Relaxed point defects in Bi3VO7 (P-1)

Each is one defect in a periodic cell, named by the atoms that it adds and removes. Nearby atoms may have rearranged, and its site needn't be the most stable one. Unless it was free, the lattice is the bulk crystal's, which may come from another functional.

One interstitial Au atom (AuBi24O56V8, charge +3), loosely relaxed in r2SCAN:
89
Lattice="5.5054 -8.5269 0.0891 5.9641 8.5668 0.0122 0.7191 2.1506 14.0241" pbc="T T T"
Bi 1.13 -1.351 0.3
O 3.886 -2.492 0.816
Bi 7.419 -0.951 0.806
O 9.784 -2.062 1.008
O 5.72 -8.032 1.184
O 4.875 -5.278 1.158
O 6.194 1.028 1.201
O 8.854 0.722 1.262
O 5.539 3.912 1.312
O 3.256 0.497 1.422
V 4.515 -3.747 1.837
Bi 6.884 -6.336 1.899
Bi 7.563 2.624 1.852
V 4.511 5.084 1.984
Au 4.705 1.405 2.505
O 3.006 4.437 2.5
O 5.866 -3.073 2.664
O 1.543 -1.47 2.961
Bi 3.603 -1.198 2.976
Bi 9.994 -0.001 3.01
O 3.293 -3.854 3.068
O 7.862 -0.964 3.06
O 5.171 5.656 3.493
O 6.068 2.271 3.663
O 5.712 -6.696 3.771
O 3.241 1.664 3.832
O 8.869 1.707 3.823
Bi 7.396 -2.584 4.28
Bi 7.124 5.76 4.609
Bi 10.136 3.057 4.94
Bi 4.239 3.2 5.054
O 5.778 -1.259 5.243
O 3.033 -1.527 5.26
Bi 7.071 0.935 5.51
O 8.776 -1.168 5.588
Bi 1.364 0.901 5.568
O 6.101 7.419 5.555
O 2.169 3.092 6.144
O 7.926 2.991 6.164
V 4.456 -1.765 6.296
O 10.849 1.564 6.328
O 5.119 1.71 6.261
V 4.628 6.917 6.441
O 4.617 -3.373 6.614
O 4.726 5.257 6.575
O 7.581 5.421 7.456
O 7.37 -3 7.688
V 7.728 3.792 7.729
V 7.494 -4.638 7.831
O 4.286 -0.878 7.798
O 7.118 0.537 7.772
O 1.408 0.663 7.801
O 10.034 -0.865 8.108
Bi 5.142 1.208 8.532
Bi 10.861 1.299 8.614
O 6.368 3.277 8.734
O 3.366 3.516 8.722
O 9.104 3.483 8.725
O 6.126 -5.19 8.791
Bi 2.103 -0.898 9.134
Bi 7.863 -0.861 9.25
Bi 4.663 -3.705 9.73
Bi 4.957 4.763 9.799
O 3.332 0.471 10.244
O 6.398 8.649 10.24
O 6.265 0.232 10.332
O 9.114 0.561 10.39
O 8.878 5.996 10.936
Bi 2.402 2.211 10.986
Bi 8.19 2.337 11.118
O 4.445 3.137 11.062
O 10.222 3.296 11.093
O 8.925 -2.493 11.155
O 6.218 -3.213 11.408
O 6.401 4.958 11.687
Bi 5.247 8.385 12.045
Bi 5.323 -0.16 12.249
V 7.615 -2.71 12.28
V 7.805 5.811 12.275
O 6.5 10.053 12.691
O 7.317 7.387 12.792
O 6.291 1.619 12.9
O 3.334 1.663 12.903
O 9.263 1.743 12.921
O 7.214 -1.163 12.972
Bi 4.905 3.264 13.244
O 2.547 4.613 13.33
Bi 10.784 3.384 13.366
O 8.623 4.867 13.47

One interstitial Au atom (AuBi24O56V8, charge +1), loosely relaxed in r2SCAN:
89
Lattice="5.5054 -8.5269 0.0891 5.9641 8.5668 0.0122 0.7191 2.1506 14.0241" pbc="T T T"
Bi 1.408 -1.144 0.612
Au 7.616 -3.752 0.731
Bi 7.135 -0.809 0.694
O 3.961 -2.388 0.909
O 5.366 3.665 1.041
O 4.864 6.439 0.956
O 2.881 0.529 1.185
O 5.873 0.869 1.167
O 5.575 -7.986 1.295
O 4.787 -5.147 1.288
O 8.717 0.662 1.311
V 4.777 5.014 1.884
V 4.281 -3.656 2.005
Bi 7.147 2.46 1.956
Bi 6.708 -6.334 2.051
O 8.611 -3.834 2.514
O 1.876 -1.128 3.027
O 7.665 -1.01 3.041
Bi 3.878 -0.174 2.978
O 8.823 4.596 2.977
O 5.508 -3.171 3.13
Bi 9.747 -0.096 3.08
O 5.696 5.202 3.314
O 3.044 1.63 3.76
O 5.969 2.056 3.779
O 5.661 -6.684 3.876
O 8.823 1.656 3.902
Bi 7.301 -2.571 4.402
Bi 7.547 5.924 4.498
Bi 4.329 3.063 4.815
Bi 10.073 3.062 4.968
O 3.173 -1.183 5.37
O 5.914 -1.193 5.42
O 8.899 -1.203 5.398
Bi 7.046 0.988 5.513
O 6.14 7.425 5.495
Bi 1.355 0.959 5.626
O 2.11 3.123 6.136
O 7.851 3.103 6.145
O 5.034 1.661 6.243
V 4.506 -1.665 6.379
O 10.816 1.648 6.411
V 4.703 6.898 6.364
O 4.79 5.248 6.504
O 4.472 -3.312 6.554
O 7.345 -2.937 7.547
O 7.702 5.445 7.691
V 7.496 -4.574 7.774
O 7.08 0.656 7.824
V 7.708 3.79 7.761
O 1.464 0.643 7.884
O 4.4 -0.9 7.951
O 10.019 -0.843 8.024
Bi 5.104 1.299 8.545
O 6.13 -5.127 8.745
Bi 10.89 1.239 8.674
O 6.316 3.314 8.721
O 9.052 3.29 8.743
O 3.365 3.624 8.687
Bi 2.178 -0.913 9.222
Bi 7.795 -0.787 9.248
Bi 4.583 -3.725 9.604
Bi 4.95 4.824 9.798
O 9.112 0.57 10.339
O 6.452 8.567 10.324
O 3.426 0.444 10.385
O 6.257 0.405 10.357
O 6.161 -2.672 10.942
O 8.949 5.981 11
O 8.895 -2.497 11.129
Bi 2.408 2.3 11.076
Bi 8.273 2.35 11.096
O 4.46 3.215 11.057
O 10.311 3.333 11.093
O 6.384 5.104 11.664
V 7.469 -2.776 12.04
Bi 5.05 -0.036 12.113
V 7.833 5.802 12.308
Bi 5.514 8.38 12.254
O 7.527 -4.312 12.786
O 3.507 1.594 12.818
O 6.627 10.14 12.758
O 6.258 1.624 12.889
O 9.266 1.732 12.943
O 7.465 7.402 12.883
O 7.216 -1.401 13.099
Bi 4.969 3.299 13.373
Bi 10.761 3.345 13.478
O 8.523 4.754 13.469

One interstitial Au atom (AuBi24O56V8, charge -1), loosely relaxed in r2SCAN:
89
Lattice="5.5054 -8.5269 0.0891 5.9641 8.5668 0.0122 0.7191 2.1506 14.0241" pbc="T T T"
Au 8.405 -3.726 0.296
O 3.676 -2.571 0.643
Bi 1.368 -1.126 0.711
Bi 7.156 -1.122 0.71
O 4.788 -5.174 1.212
O 8.748 0.474 1.247
O 2.933 0.566 1.226
O 5.259 3.473 1.215
O 5.799 0.643 1.278
O 5.6 -7.896 1.354
O 5.131 6.461 1.534
V 4.374 -3.603 1.81
Bi 6.735 -6.149 1.887
Bi 7.013 2.293 1.996
V 4.883 4.877 2.159
O 5.808 -2.86 2.444
O 1.915 -1.133 3.035
O 7.776 -1.09 3.01
Bi 9.786 -0.135 3.036
Bi 4.015 -0.043 3.005
O 3.279 -3.816 3.138
O 3.491 4.691 3.186
O 6.166 4.685 3.343
O 5.786 -6.29 3.842
O 3.081 1.684 3.804
O 5.873 1.733 3.794
O 8.807 1.679 3.827
Bi 7.269 -2.661 4.301
Bi 7.68 5.93 4.523
Bi 4.419 3.015 4.916
Bi 10.009 3.067 4.927
O 8.83 -1.438 5.403
O 5.892 -1.155 5.361
O 6.074 7.295 5.414
O 3.145 -1.007 5.464
Bi 1.324 0.969 5.495
Bi 7.072 0.884 5.592
O 2.174 3.026 6.148
O 7.654 3.114 6.138
O 5.067 1.477 6.304
O 10.741 1.529 6.287
V 4.68 6.771 6.344
O 4.396 -3.227 6.421
V 4.503 -1.574 6.372
O 4.805 5.143 6.622
O 7.28 -3.013 7.495
O 7.654 5.457 7.688
V 7.413 -4.641 7.759
O 1.378 0.556 7.762
V 7.604 3.8 7.752
O 7.102 0.629 7.885
O 4.461 -0.934 8.009
O 9.99 -0.908 7.965
O 5.969 -5.185 8.598
Bi 5.082 1.249 8.589
Bi 10.811 1.175 8.554
O 6.222 3.343 8.737
O 8.96 3.259 8.693
O 3.201 3.577 8.774
Bi 2.111 -0.871 9.217
Bi 7.748 -0.871 9.278
Bi 4.509 -3.753 9.601
Bi 4.853 4.865 9.769
O 6.35 8.546 10.231
O 6.177 0.24 10.346
O 9.055 0.525 10.315
O 3.271 0.592 10.282
O 6.32 -3.067 10.734
Bi 8.199 2.299 11.091
Bi 2.395 2.407 11.122
O 4.42 3.291 11.088
O 10.195 3.297 11.069
O 8.888 -2.386 11.235
O 9.162 6.139 11.17
O 6.54 5.199 11.287
V 7.396 -2.766 12.051
Bi 4.963 -0.125 12.17
Bi 5.36 8.349 12.186
V 7.837 5.811 12.251
O 6.726 -1.412 12.865
O 6.193 1.498 12.932
O 9.204 1.633 12.886
O 3.425 1.681 12.862
O 7.319 7.315 12.924
O 6.493 10.076 12.865
O 7.5 -4.205 12.984
O 8.304 4.626 13.399
Bi 4.973 3.224 13.458
Bi 10.699 3.267 13.487

One interstitial Au atom (AuBi24O56V8, atomic moments summing to 0.7 μB), loosely relaxed in r2SCAN:
89
Lattice="5.5054 -8.5269 0.0891 5.9641 8.5668 0.0122 0.7191 2.1506 14.0241" pbc="T T T"
Au 8.198 -3.792 0.284
O 3.717 -2.549 0.661
Bi 1.363 -1.129 0.685
Bi 7.139 -1.007 0.738
O 5.153 3.543 1.107
O 4.788 -5.175 1.212
O 2.907 0.541 1.201
O 5.831 0.693 1.238
O 5.584 -7.916 1.347
O 8.697 0.581 1.276
O 4.98 6.475 1.407
V 4.379 -3.608 1.825
Bi 6.71 -6.188 1.929
Bi 7.023 2.353 2.008
V 4.844 4.909 2.103
O 5.814 -2.897 2.489
O 1.89 -1.14 3.021
O 7.741 -1.032 3.038
Bi 3.945 -0.08 3.005
Bi 9.762 -0.091 3.036
O 3.256 -3.819 3.132
O 3.411 4.704 3.062
O 6.128 4.738 3.269
O 5.739 -6.367 3.846
O 3.04 1.66 3.793
O 8.771 1.721 3.801
O 5.858 1.771 3.774
Bi 7.268 -2.636 4.307
Bi 7.651 5.926 4.514
Bi 4.373 3.013 4.891
Bi 9.997 3.079 4.94
O 8.839 -1.406 5.409
O 5.877 -1.144 5.374
O 3.135 -1.042 5.422
O 6.08 7.312 5.425
Bi 1.301 0.96 5.527
Bi 7.051 0.898 5.57
O 2.156 3.034 6.149
O 7.704 3.114 6.133
O 5.063 1.529 6.297
O 10.726 1.542 6.312
O 4.414 -3.244 6.419
V 4.488 -1.589 6.363
V 4.681 6.782 6.351
O 4.802 5.147 6.591
O 7.302 -3.02 7.547
O 7.662 5.447 7.702
V 7.437 -4.653 7.777
O 1.39 0.566 7.797
V 7.637 3.788 7.752
O 7.096 0.596 7.864
O 4.416 -0.935 7.993
O 9.995 -0.913 7.985
Bi 5.102 1.239 8.588
Bi 10.819 1.181 8.579
O 6.011 -5.192 8.657
O 6.261 3.304 8.733
O 8.996 3.253 8.691
O 3.246 3.544 8.765
Bi 2.133 -0.902 9.216
Bi 7.776 -0.869 9.277
Bi 4.519 -3.76 9.612
Bi 4.896 4.821 9.766
O 3.339 0.51 10.324
O 9.086 0.514 10.341
O 6.386 8.557 10.272
O 6.229 0.286 10.372
O 6.23 -2.955 10.854
Bi 2.425 2.341 11.095
Bi 8.19 2.274 11.1
O 4.459 3.228 11.072
O 10.19 3.304 11.088
O 9.12 6.122 11.132
O 8.9 -2.468 11.19
O 6.521 5.146 11.371
V 7.444 -2.807 12.06
Bi 5.013 -0.129 12.181
Bi 5.426 8.363 12.19
V 7.843 5.808 12.266
O 3.476 1.597 12.834
O 6.515 10.104 12.822
O 7.584 -4.272 12.938
O 6.228 1.507 12.949
O 9.198 1.672 12.925
O 7.34 7.334 12.918
O 6.975 -1.425 13
Bi 4.957 3.222 13.427
O 8.378 4.67 13.428
Bi 10.676 3.3 13.46

One interstitial Au atom (AuBi24O56V8, charge +2, atomic moments summing to 0.9 μB), loosely relaxed in r2SCAN:
89
Lattice="5.5054 -8.5269 0.0891 5.9641 8.5668 0.0122 0.7191 2.1506 14.0241" pbc="T T T"
Bi 1.268 -1.176 0.462
Bi 7.307 -0.871 0.715
O 4.464 6.484 0.922
O 6.233 1.06 1.034
O 3.993 -2.31 1.091
O 5.6 -7.957 1.23
O 4.701 -5.176 1.183
O 8.835 0.701 1.264
O 5.497 3.846 1.258
O 2.805 0.386 1.354
Bi 7.581 2.627 1.894
Bi 6.874 -6.317 1.958
V 4.364 -3.734 2.019
V 4.556 5.082 1.95
Au 4.704 1.508 2.311
O 8.493 -3.983 2.516
O 7.761 -0.985 3.024
Bi 3.593 -0.924 3.032
Bi 9.94 -0.067 2.995
O 5.645 -3.366 3.101
O 1.545 -1.374 3.074
O 8.944 4.601 3.058
O 5.252 5.557 3.473
O 3.189 1.678 3.713
O 6.16 2.378 3.731
O 5.728 -6.73 3.799
O 8.886 1.679 3.811
Bi 7.418 -2.605 4.298
Bi 7.198 5.732 4.609
Bi 10.158 3.044 4.926
Bi 4.277 3.164 4.963
O 3.075 -1.556 5.327
O 5.824 -1.292 5.326
O 8.844 -1.125 5.527
Bi 7.068 0.937 5.47
Bi 1.373 0.896 5.57
O 6.141 7.408 5.595
O 2.143 3.099 6.116
O 5.083 1.658 6.213
O 7.944 2.967 6.175
V 4.487 -1.819 6.339
O 10.868 1.579 6.337
V 4.655 6.917 6.424
O 4.726 5.251 6.516
O 4.622 -3.435 6.657
O 7.619 5.391 7.496
O 7.383 -2.984 7.642
V 7.739 3.757 7.738
V 7.516 -4.625 7.788
O 7.108 0.537 7.76
O 1.438 0.665 7.808
O 4.293 -0.933 7.851
O 10.057 -0.877 8.107
Bi 5.13 1.187 8.509
Bi 10.891 1.3 8.626
O 6.363 3.254 8.717
O 3.406 3.537 8.655
O 6.162 -5.184 8.776
O 9.1 3.417 8.755
Bi 2.12 -0.924 9.115
Bi 7.884 -0.847 9.239
Bi 4.684 -3.713 9.696
Bi 4.951 4.755 9.78
O 3.37 0.413 10.234
O 6.246 0.216 10.32
O 6.493 8.746 10.295
O 9.129 0.576 10.35
O 8.821 5.917 10.86
Bi 2.353 2.116 10.984
O 4.435 3.129 11.021
O 8.914 -2.525 11.123
Bi 8.282 2.374 11.075
O 10.302 3.283 11.075
O 6.173 -3.11 11.366
O 6.367 4.916 11.749
Bi 5.39 8.431 12.145
V 7.598 -2.708 12.249
Bi 5.33 -0.173 12.217
V 7.803 5.785 12.255
O 6.587 10.125 12.738
O 3.396 1.592 12.822
O 7.359 7.377 12.759
O 6.288 1.614 12.882
O 9.283 1.777 12.925
O 7.248 -1.159 12.952
Bi 4.885 3.26 13.159
O 2.468 4.575 13.275
Bi 10.799 3.418 13.428
O 8.678 4.899 13.436

One interstitial Au atom (AuBi24O56V8, charge +3), loosely relaxed in HSE06:
89
Lattice="5.5054 -8.5269 0.0891 5.9641 8.5668 0.0122 0.7191 2.1506 14.0241" pbc="T T T"
Bi 1.084 -1.323 0.288
O 3.935 -2.53 0.838
Bi 7.403 -0.908 0.788
O 9.814 -2.07 1.013
O 5.723 -8.03 1.171
O 4.924 -5.281 1.17
O 6.174 1.035 1.222
O 8.839 0.724 1.267
O 5.589 3.945 1.332
O 3.299 0.469 1.457
Bi 7.509 2.641 1.829
Bi 6.85 -6.35 1.902
V 4.551 -3.767 1.853
V 4.532 5.093 1.987
Au 4.713 1.39 2.535
O 3.054 4.438 2.497
O 5.89 -3.099 2.673
O 1.57 -1.505 2.93
Bi 3.618 -1.234 2.951
O 7.861 -0.982 3.039
Bi 9.921 -0.012 3.021
O 3.328 -3.88 3.056
O 5.187 5.689 3.478
O 6.058 2.284 3.668
O 5.735 -6.657 3.775
O 3.285 1.665 3.847
O 8.874 1.69 3.857
Bi 7.386 -2.566 4.289
Bi 7.108 5.784 4.59
Bi 10.135 3.034 4.933
Bi 4.235 3.199 5.056
O 3.037 -1.523 5.239
O 5.78 -1.268 5.227
O 8.794 -1.137 5.54
Bi 7.057 0.981 5.525
O 6.11 7.435 5.534
Bi 1.369 0.91 5.565
O 7.921 2.988 6.202
O 2.21 3.075 6.174
V 4.451 -1.755 6.269
O 10.879 1.577 6.327
O 5.13 1.745 6.275
V 4.623 6.956 6.405
O 4.596 -3.343 6.592
O 4.694 5.322 6.555
O 7.554 5.394 7.525
O 7.362 -3.033 7.679
V 7.5 -4.645 7.842
O 4.287 -0.867 7.759
O 7.096 0.529 7.772
O 1.385 0.624 7.789
V 7.713 3.784 7.759
O 10.012 -0.824 8.056
Bi 5.143 1.183 8.529
Bi 10.871 1.277 8.599
O 6.361 3.256 8.748
O 6.125 -5.188 8.778
O 3.348 3.545 8.759
O 9.076 3.486 8.765
Bi 2.11 -0.891 9.143
Bi 7.868 -0.847 9.248
Bi 4.667 -3.724 9.735
Bi 4.964 4.747 9.823
O 3.298 0.5 10.232
O 6.363 8.58 10.21
O 6.236 0.171 10.319
O 9.091 0.575 10.379
Bi 2.428 2.242 10.989
O 8.885 5.986 10.972
O 8.928 -2.507 11.146
Bi 8.217 2.356 11.098
O 4.444 3.143 11.084
O 10.218 3.305 11.105
O 6.247 -3.232 11.402
O 6.442 4.948 11.689
Bi 5.268 8.368 12.026
V 7.628 -2.722 12.265
Bi 5.355 -0.199 12.251
V 7.804 5.817 12.278
O 6.468 10.047 12.684
O 7.274 7.382 12.753
O 7.224 -1.177 12.943
O 6.264 1.591 12.911
O 3.292 1.694 12.925
O 9.227 1.786 12.93
Bi 4.89 3.219 13.27
O 2.566 4.636 13.315
Bi 10.756 3.366 13.368
O 8.608 4.921 13.503

One interstitial Au atom (AuBi24O56V8, charge +2, atomic moments summing to 0.9 μB), loosely relaxed in HSE06:
89
Lattice="5.5054 -8.5269 0.0891 5.9641 8.5668 0.0122 0.7191 2.1506 14.0241" pbc="T T T"
Bi 1.262 -1.129 0.463
Bi 7.305 -0.831 0.707
O 4.467 6.46 0.926
O 6.227 1.07 1.05
O 4.024 -2.325 1.114
O 5.605 -7.936 1.209
O 4.748 -5.161 1.199
O 8.832 0.701 1.257
O 5.532 3.86 1.287
O 2.803 0.377 1.379
Bi 7.534 2.633 1.885
Bi 6.835 -6.309 1.954
V 4.39 -3.736 2.036
V 4.575 5.085 1.963
Au 4.687 1.496 2.325
O 3.031 4.54 2.455
O 7.771 -1.004 3.006
Bi 3.581 -0.934 3.023
Bi 9.887 -0.075 2.993
O 3.02 -3.972 3.052
O 5.666 -3.368 3.109
O 1.559 -1.395 3.058
O 5.273 5.583 3.463
O 3.211 1.666 3.744
O 6.143 2.361 3.721
O 5.736 -6.698 3.8
O 8.892 1.664 3.83
Bi 7.412 -2.592 4.299
Bi 7.192 5.754 4.6
Bi 10.146 3.023 4.919
Bi 4.27 3.145 4.962
O 3.077 -1.539 5.318
O 5.822 -1.285 5.314
O 8.858 -1.113 5.5
Bi 7.055 0.963 5.477
Bi 1.361 0.91 5.57
O 6.143 7.418 5.577
O 5.098 1.68 6.227
O 7.939 2.956 6.206
O 2.176 3.081 6.156
V 4.486 -1.795 6.32
O 10.884 1.594 6.339
V 4.656 6.94 6.397
O 4.716 5.299 6.502
O 4.617 -3.391 6.634
O 7.601 5.358 7.534
O 7.38 -3.025 7.656
V 7.52 -4.64 7.813
O 4.294 -0.919 7.829
O 7.09 0.52 7.756
O 1.417 0.631 7.8
V 7.732 3.745 7.761
O 10.048 -0.853 8.068
Bi 5.138 1.165 8.504
Bi 10.899 1.277 8.616
O 6.369 3.237 8.737
O 3.395 3.547 8.692
O 6.16 -5.19 8.779
O 9.092 3.418 8.768
Bi 2.126 -0.909 9.13
Bi 7.891 -0.835 9.233
Bi 4.684 -3.733 9.698
Bi 4.956 4.739 9.788
O 3.347 0.44 10.224
O 6.229 0.166 10.306
O 9.106 0.59 10.322
O 6.472 8.707 10.281
O 8.803 5.889 10.875
Bi 2.377 2.139 10.996
O 4.436 3.133 11.033
O 8.901 -2.547 11.096
Bi 8.304 2.385 11.058
O 10.299 3.287 11.078
O 6.183 -3.117 11.353
O 6.376 4.9 11.77
Bi 5.427 8.417 12.149
V 7.601 -2.714 12.221
Bi 5.376 -0.197 12.219
V 7.794 5.774 12.253
O 7.335 7.359 12.732
O 6.57 10.121 12.733
O 3.373 1.628 12.838
O 7.256 -1.166 12.918
O 6.277 1.605 12.872
O 9.261 1.806 12.921
Bi 4.887 3.239 13.162
O 2.472 4.599 13.244
Bi 10.781 3.394 13.424
O 8.662 4.93 13.445

One interstitial Au atom (AuBi24O56V8, charge +1), loosely relaxed in HSE06:
89
Lattice="5.5054 -8.5269 0.0891 5.9641 8.5668 0.0122 0.7191 2.1506 14.0241" pbc="T T T"
Bi 1.416 -1.108 0.618
Au 7.619 -3.754 0.716
Bi 7.148 -0.788 0.68
O 3.961 -2.429 0.92
O 4.857 6.422 0.948
O 5.901 0.88 1.149
O 5.378 3.672 1.073
O 2.898 0.512 1.183
O 5.593 -7.973 1.286
O 4.793 -5.15 1.329
O 8.727 0.652 1.308
Bi 7.126 2.471 1.945
V 4.777 5.024 1.888
Bi 6.664 -6.312 2.048
V 4.287 -3.656 2.025
O 8.615 -3.827 2.49
O 1.881 -1.132 3.019
O 7.672 -1.013 3.032
Bi 3.851 -0.179 2.982
O 8.849 4.611 3.003
O 5.516 -3.158 3.123
Bi 9.712 -0.105 3.085
O 5.688 5.242 3.305
O 3.068 1.618 3.776
O 5.98 2.085 3.78
O 5.679 -6.631 3.892
O 8.839 1.639 3.929
Bi 7.289 -2.553 4.393
Bi 7.536 5.941 4.488
Bi 4.324 3.045 4.808
Bi 10.065 3.049 4.971
O 3.174 -1.191 5.355
O 5.907 -1.182 5.4
O 8.906 -1.203 5.382
Bi 7.037 1.011 5.517
O 6.136 7.44 5.479
Bi 1.349 0.979 5.63
O 5.049 1.682 6.244
O 2.126 3.111 6.174
O 7.849 3.093 6.178
V 4.706 6.916 6.342
V 4.505 -1.654 6.353
O 10.832 1.663 6.417
O 4.483 -3.279 6.528
O 4.793 5.29 6.488
O 7.337 -2.976 7.577
O 7.684 5.419 7.7
V 7.495 -4.589 7.802
O 7.062 0.645 7.822
V 7.698 3.787 7.779
O 4.393 -0.889 7.912
O 1.444 0.616 7.873
O 10.017 -0.824 7.992
Bi 5.112 1.284 8.537
Bi 10.899 1.218 8.666
O 6.316 3.302 8.732
O 3.355 3.626 8.715
O 6.129 -5.138 8.76
O 9.04 3.306 8.754
Bi 2.186 -0.899 9.227
Bi 7.799 -0.768 9.252
Bi 4.592 -3.741 9.613
Bi 4.944 4.806 9.816
O 6.235 0.366 10.346
O 9.092 0.589 10.316
O 6.448 8.534 10.314
O 3.409 0.453 10.384
O 6.151 -2.71 10.961
O 8.92 5.96 10.988
O 8.878 -2.512 11.104
Bi 2.438 2.294 11.083
Bi 8.303 2.369 11.083
O 4.46 3.213 11.074
O 10.303 3.339 11.097
O 6.391 5.095 11.686
V 7.47 -2.789 12.03
Bi 5.061 -0.036 12.114
V 7.832 5.794 12.299
Bi 5.565 8.364 12.254
O 7.546 -4.296 12.789
O 3.502 1.591 12.825
O 6.613 10.134 12.763
O 6.241 1.606 12.903
O 9.246 1.76 12.942
O 7.463 7.387 12.868
O 7.225 -1.419 13.081
Bi 4.965 3.268 13.379
Bi 10.757 3.32 13.477
O 8.529 4.783 13.46

One interstitial Au atom (AuBi24O56V8, atomic moments summing to 0.7 μB), loosely relaxed in HSE06:
89
Lattice="5.5054 -8.5269 0.0891 5.9641 8.5668 0.0122 0.7191 2.1506 14.0241" pbc="T T T"
Au 8.181 -3.789 0.269
O 3.719 -2.578 0.683
Bi 1.38 -1.099 0.692
Bi 7.151 -0.975 0.726
O 4.789 -5.166 1.24
O 2.925 0.514 1.204
O 5.863 0.707 1.214
O 5.173 3.538 1.156
O 5.607 -7.905 1.343
O 8.723 0.555 1.258
O 4.974 6.445 1.388
V 4.377 -3.605 1.847
Bi 6.665 -6.169 1.926
Bi 6.988 2.372 1.99
V 4.862 4.918 2.126
O 5.8 -2.903 2.499
O 1.913 -1.149 3.027
O 7.74 -1.026 3.025
Bi 3.906 -0.098 3.022
Bi 9.744 -0.096 3.031
O 3.271 -3.806 3.146
O 3.426 4.726 3.064
O 6.141 4.791 3.278
O 3.053 1.648 3.813
O 8.804 1.691 3.82
O 5.873 1.83 3.778
O 5.753 -6.339 3.853
Bi 7.277 -2.613 4.294
Bi 7.66 5.938 4.525
Bi 4.357 2.997 4.891
Bi 9.999 3.06 4.929
O 8.852 -1.398 5.388
O 5.887 -1.133 5.373
O 3.16 -1.041 5.411
O 6.084 7.325 5.403
Bi 1.295 0.978 5.538
Bi 7.041 0.924 5.567
O 2.152 3.02 6.184
O 7.708 3.107 6.165
V 4.503 -1.581 6.349
O 5.074 1.541 6.295
O 10.752 1.571 6.325
V 4.69 6.802 6.323
O 4.433 -3.215 6.404
O 4.813 5.188 6.561
O 7.3 -3.058 7.571
O 7.665 5.415 7.718
V 7.433 -4.669 7.805
O 1.374 0.548 7.791
V 7.633 3.777 7.771
O 7.083 0.592 7.859
O 4.417 -0.927 7.963
O 10.002 -0.898 7.951
Bi 5.111 1.223 8.582
Bi 10.829 1.163 8.572
O 6.018 -5.204 8.685
O 8.983 3.248 8.703
O 6.26 3.299 8.743
O 3.246 3.542 8.775
Bi 2.137 -0.884 9.22
Bi 7.78 -0.852 9.275
Bi 4.522 -3.778 9.609
Bi 4.89 4.802 9.788
O 3.32 0.527 10.304
O 9.066 0.527 10.315
O 6.385 8.534 10.275
O 6.216 0.247 10.363
O 6.21 -2.988 10.853
Bi 2.447 2.332 11.099
Bi 8.218 2.289 11.082
O 4.452 3.222 11.086
O 10.183 3.305 11.082
O 9.069 6.096 11.098
O 8.869 -2.483 11.171
O 6.494 5.141 11.408
V 7.423 -2.813 12.042
Bi 5.048 -0.151 12.191
Bi 5.473 8.342 12.197
V 7.83 5.804 12.252
O 3.457 1.601 12.845
O 6.494 10.092 12.835
O 7.567 -4.245 12.938
O 9.175 1.7 12.916
O 7.335 7.328 12.9
O 6.943 -1.427 12.953
O 6.206 1.487 12.961
Bi 4.949 3.182 13.435
O 8.383 4.706 13.411
Bi 10.669 3.275 13.452

One interstitial Au atom (AuBi24O56V8, charge -1), loosely relaxed in HSE06:
89
Lattice="5.5054 -8.5269 0.0891 5.9641 8.5668 0.0122 0.7191 2.1506 14.0241" pbc="T T T"
Au 8.406 -3.734 0.293
O 3.676 -2.594 0.658
Bi 1.379 -1.092 0.719
Bi 7.17 -1.109 0.703
O 4.788 -5.155 1.227
O 8.771 0.443 1.229
O 2.943 0.544 1.226
O 5.253 3.487 1.241
O 5.617 -7.879 1.346
O 5.813 0.647 1.266
O 5.139 6.452 1.547
V 4.373 -3.593 1.819
Bi 6.691 -6.123 1.884
Bi 6.974 2.3 1.985
V 4.91 4.893 2.191
O 5.791 -2.859 2.443
O 1.937 -1.142 3.035
O 7.773 -1.08 2.997
Bi 3.98 -0.052 3.016
Bi 9.763 -0.136 3.036
O 3.297 -3.798 3.137
O 3.507 4.725 3.191
O 6.188 4.715 3.357
O 5.793 -6.263 3.842
O 3.092 1.678 3.818
O 8.831 1.656 3.836
O 5.883 1.78 3.8
Bi 7.277 -2.636 4.288
Bi 7.691 5.946 4.529
Bi 4.405 3.003 4.917
Bi 10.009 3.054 4.913
O 8.841 -1.428 5.384
O 5.899 -1.14 5.355
O 6.076 7.308 5.387
O 3.164 -1.006 5.451
Bi 1.315 0.987 5.503
Bi 7.059 0.912 5.599
O 2.172 3.007 6.173
O 7.66 3.111 6.173
O 5.081 1.499 6.308
O 10.764 1.561 6.293
V 4.688 6.793 6.317
O 4.418 -3.2 6.398
V 4.514 -1.566 6.352
O 4.813 5.185 6.595
O 7.282 -3.058 7.51
O 7.646 5.433 7.707
V 7.413 -4.666 7.779
O 1.359 0.536 7.753
V 7.599 3.796 7.774
O 9.995 -0.894 7.931
O 7.089 0.611 7.881
O 4.456 -0.925 7.974
Bi 10.817 1.158 8.548
O 5.977 -5.201 8.615
Bi 5.096 1.226 8.582
O 6.223 3.333 8.75
O 8.949 3.265 8.707
O 3.201 3.57 8.783
Bi 2.111 -0.854 9.221
Bi 7.754 -0.86 9.281
Bi 4.515 -3.772 9.603
Bi 4.852 4.842 9.784
O 6.349 8.53 10.228
O 6.165 0.201 10.343
O 9.036 0.533 10.295
O 3.256 0.606 10.27
O 6.305 -3.103 10.75
Bi 8.223 2.307 11.077
Bi 2.42 2.403 11.122
O 4.418 3.28 11.098
O 10.189 3.295 11.066
O 8.866 -2.41 11.226
O 9.125 6.119 11.156
O 6.526 5.187 11.304
V 7.385 -2.777 12.042
Bi 4.99 -0.147 12.176
V 7.821 5.808 12.24
Bi 5.397 8.333 12.19
O 6.72 -1.419 12.843
O 6.169 1.476 12.947
O 3.404 1.687 12.879
O 9.19 1.65 12.881
O 7.3 7.307 12.9
O 6.47 10.059 12.884
O 7.503 -4.184 12.987
O 8.298 4.659 13.386
Bi 4.966 3.192 13.465
Bi 10.688 3.238 13.478
